Relaxed structures: Fm-3m Al(110) on I41/a AgTcO4(112)

9 cells of Al(110) on 2 of AgTcO4(112), with [1-11] along [11-1]; the film is strained by +1.1% and −1.1% in the plane and +0.2% along its normal. The learned potential PET-MAD placed the film on the substrate, for up to three pairs of terminations. DFT then relaxed up to 6 Å on each side of the interface, with the rest of the substrate held and the rest of the film rigid, and the same atoms of each slab alone.

The strained slab of Fm-3m Al(110) alone (Al81), relaxed in r2SCAN+rVV10:
81
Lattice="6.8126 0 0 0 14.783 0 0 0 25.6" pbc="T T F"
Al 0.617 0.328 7.171
Al 5.159 1.97 7.171
Al 2.888 3.613 7.171
Al 0.617 5.255 7.171
Al 5.159 6.898 7.172
Al 2.888 8.54 7.171
Al 0.617 10.183 7.171
Al 5.159 11.826 7.171
Al 2.888 13.468 7.171
Al 2.888 1.149 8.514
Al 0.617 2.792 8.514
Al 5.159 4.435 8.514
Al 2.888 6.077 8.514
Al 0.617 7.72 8.514
Al 5.159 9.362 8.514
Al 2.888 11.005 8.514
Al 0.617 12.647 8.514
Al 5.159 14.29 8.514
Al 0.616 0.329 9.956
Al 5.158 1.972 9.956
Al 2.887 3.614 9.956
Al 0.616 5.257 9.956
Al 5.157 6.899 9.956
Al 2.887 8.542 9.956
Al 0.616 10.184 9.956
Al 5.158 11.827 9.956
Al 2.887 13.47 9.956
Al 2.885 1.152 11.358
Al 0.615 2.794 11.358
Al 5.156 4.437 11.358
Al 2.886 6.079 11.358
Al 0.615 7.722 11.358
Al 5.156 9.364 11.358
Al 2.886 11.007 11.358
Al 0.615 12.649 11.358
Al 5.156 14.292 11.358
Al 0.613 0.333 12.791
Al 5.154 1.975 12.791
Al 2.884 3.618 12.791
Al 0.613 5.26 12.791
Al 5.154 6.903 12.791
Al 2.884 8.545 12.791
Al 0.613 10.188 12.791
Al 5.154 11.83 12.791
Al 2.884 13.473 12.791
Al 2.885 1.151 14.231
Al 0.614 2.794 14.231
Al 5.156 4.437 14.231
Al 2.885 6.079 14.231
Al 0.614 7.722 14.231
Al 5.156 9.364 14.231
Al 2.885 11.007 14.231
Al 0.614 12.649 14.231
Al 5.156 14.292 14.231
Al 0.616 0.329 15.601
Al 5.158 1.972 15.601
Al 2.887 3.614 15.601
Al 0.616 5.257 15.601
Al 5.158 6.899 15.601
Al 2.887 8.542 15.601
Al 0.616 10.184 15.601
Al 5.158 11.827 15.601
Al 2.887 13.47 15.601
Al 2.888 1.149 17.075
Al 0.617 2.792 17.075
Al 5.159 4.434 17.075
Al 2.888 6.077 17.075
Al 0.617 7.719 17.075
Al 5.159 9.362 17.075
Al 2.888 11.004 17.075
Al 0.617 12.647 17.075
Al 5.159 14.289 17.075
Al 0.621 0.328 18.394
Al 5.162 1.97 18.394
Al 2.891 3.613 18.394
Al 0.621 5.256 18.394
Al 5.162 6.898 18.394
Al 2.891 8.541 18.394
Al 0.621 10.183 18.394
Al 5.162 11.826 18.394
Al 2.891 13.468 18.394
